Relaxed surfaces of In4Se3S (R3m)

Miller indices refer to the conventional cell with roughly a = 4.0 Å, c = 50.2 Å. A slab's termination, or an adsorbate's site, needn't be the most stable one. Unless it was free, the lattice is the bulk crystal's, which may come from another functional.

A (0001) slab (4 In, 1 S and 3 Se atoms), relaxed in r2SCAN+rVV10 with the first 4 atoms held:
8
Lattice="3.9809 0 0 -1.9905 3.4476 0 0 0 27.9956" pbc="T T F"
In 0 2.298 11.239
Se 0 0 12.529
Se 1.99 1.149 15.643
In 0 0 16.93
Se 0 0 7.167
In 0 2.298 8.456
In 0 0 19.72
S 1.99 1.149 20.827

A (11-20) slab (24 In, 6 S and 18 Se atoms), relaxed in r2SCAN+rVV10:
48
Lattice="6.8952 0 0 2.2984 16.6841 0 0 0 24.2924" pbc="T T F"
Se 2.288 12.266 6.949
Se 2.211 6.981 6.969
Se 6.775 15.478 6.956
S 4.626 3.953 7.236
In 4.341 8.154 7.524
In 4.347 10.961 7.509
In 8.911 16.627 7.527
In 6.637 2.743 7.667
In 3.474 0.003 9.046
In 1.22 8.25 9.024
In 8.134 11.054 9.011
In 3.498 2.807 9.123
Se 5.841 12.361 9.119
Se 5.861 6.881 9.19
Se 3.52 15.299 9.164
S 1.233 3.965 9.251
Se 2.384 7.004 11.1
Se 2.381 12.284 11.11
Se 6.935 15.4 11.1
In 6.97 2.761 11.203
S 4.676 3.866 11.162
In 4.707 8.247 11.183
In 4.711 11.042 11.163
In 2.364 16.642 11.178
In 3.523 2.761 13.089
S 1.228 3.866 13.13
In 1.26 8.247 13.11
In 8.158 11.042 13.13
In 5.812 16.642 13.115
Se 5.832 7.004 13.193
Se 5.829 12.284 13.182
Se 3.487 15.4 13.192
S 4.681 3.965 15.042
Se 2.413 6.881 15.102
Se 6.967 15.299 15.128
In 0.026 0.003 15.246
In 6.945 2.807 15.169
Se 2.393 12.361 15.173
In 4.668 8.25 15.268
In 4.687 11.054 15.282
In 3.189 2.743 16.625
In 7.788 8.154 16.769
In 7.794 10.961 16.784
In 5.463 16.627 16.766
S 1.178 3.953 17.057
Se 5.658 6.981 17.323
Se 5.735 12.266 17.344
Se 3.327 15.478 17.336

A (1 0 -1 10) slab (16 In, 4 S and 12 Se atoms), relaxed in r2SCAN+rVV10 with the first 16 atoms held:
32
Lattice="3.9809 0 0 0 20.2589 0 0 0 24.5358" pbc="T T F"
S 0 0.607 10.035
Se 1.99 10.774 10.009
Se 1.99 14.642 10.136
Se 0 4.404 10.21
In 1.99 6.115 10.427
In 0 16.354 10.352
In 1.99 0.348 11.609
In 0 10.363 11.687
Se 0 12.729 12.848
S 1.99 2.562 12.874
Se 1.99 6.36 13.049
Se 0 16.597 12.975
In 1.99 18.309 13.191
In 0 8.071 13.266
In 0 2.303 14.448
In 1.99 12.319 14.527
Se 0 14.711 6.264
Se 1.99 4.217 6.364
Se 0 7.945 7.21
S 1.99 18.259 7.346
In 0 5.171 7.546
In 1.99 15.585 7.499
In 1.99 8.346 8.842
In 0 18.61 8.817
In 1.99 9.737 15.535
In 0 19.979 15.492
Se 0 8.11 16.04
Se 1.99 18.34 15.961
S 0 3.817 16.312
Se 1.99 13.737 16.619
In 1.99 5.393 17.092
In 0 15.609 17.064

A (0 1 -1 20) slab (24 In, 6 S and 18 Se atoms), relaxed in r2SCAN+rVV10 with the first 20 atoms held:
48
Lattice="3.9809 0 0 0 28.4011 0 0 0 28.8034" pbc="T T F"
In 1.99 17.919 12.936
In 1.99 3.796 13.043
Se 1.99 15.304 13.246
In 0 22.344 13.164
In 0 8.225 13.275
Se 1.99 1.18 13.352
S 1.99 9.805 13.495
Se 1.99 24.032 13.532
In 0 15.129 14.962
In 0 1.006 15.069
In 1.99 19.554 15.189
In 1.99 5.435 15.301
Se 0 12.514 15.271
Se 0 26.791 15.377
S 0 7.015 15.521
Se 0 21.242 15.558
In 1.99 12.339 16.987
In 1.99 26.617 17.094
In 0 16.764 17.214
In 0 2.645 17.326
Se 0 24.51 7.6
Se 0 10.366 7.681
In 1.99 23.73 8.923
In 1.99 9.548 8.985
Se 1.99 21.097 9.238
Se 1.99 6.927 9.331
In 0 20.749 10.914
In 0 6.62 11.021
Se 0 18.121 11.213
Se 0 3.994 11.32
In 1.99 25.517 11.32
In 1.99 11.274 11.392
Se 0 27.066 11.355
S 0 12.647 11.523
Se 1.99 9.622 17.38
S 1.99 4.235 17.545
Se 1.99 18.447 17.6
Se 1.99 24.037 17.68
In 0 10.446 18.882
In 1.99 28.357 19.283
In 1.99 13.879 19.353
In 0 24.323 19.487
S 0 1.519 19.586
Se 0 15.61 19.605
S 1.99 26.771 21.189
In 0 11.279 21.575
Se 1.99 13.015 21.867
In 0 25.422 22.263

A (0 1 -1 20) slab (24 In, 6 S and 18 Se atoms), relaxed in r2SCAN+rVV10 with the first 20 atoms held:
48
Lattice="3.9809 0 0 0 28.4011 0 0 0 28.8034" pbc="T T F"
In 1.99 17.919 12.936
In 1.99 3.796 13.043
Se 1.99 15.304 13.246
In 0 22.344 13.164
In 0 8.225 13.275
Se 1.99 1.18 13.352
S 1.99 9.805 13.495
Se 1.99 24.032 13.532
In 0 15.129 14.962
In 0 1.006 15.069
In 1.99 19.554 15.189
In 1.99 5.435 15.301
Se 0 12.514 15.271
Se 0 26.791 15.377
S 0 7.015 15.521
Se 0 21.242 15.558
In 1.99 12.339 16.987
In 1.99 26.617 17.094
In 0 16.764 17.214
In 0 2.645 17.326
Se 0 24.523 7.61
Se 0 10.366 7.687
In 1.99 23.728 8.923
In 1.99 9.536 8.981
Se 1.99 21.098 9.24
Se 1.99 6.919 9.332
In 0 20.746 10.916
In 0 6.614 11.024
Se 0 18.12 11.211
Se 0 3.989 11.318
In 1.99 25.522 11.325
In 1.99 11.273 11.397
Se 0 27.072 11.351
S 0 12.644 11.501
Se 1.99 9.626 17.351
S 1.99 4.233 17.543
Se 1.99 23.931 17.543
Se 1.99 18.449 17.596
In 0 10.405 18.887
In 0 24.773 19.073
In 1.99 13.882 19.347
In 1.99 28.291 19.377
S 0 1.489 19.552
Se 0 15.612 19.6
In 0 11.234 21.596
In 0 25.796 21.743
S 1.99 27.435 21.734
Se 1.99 12.991 21.842
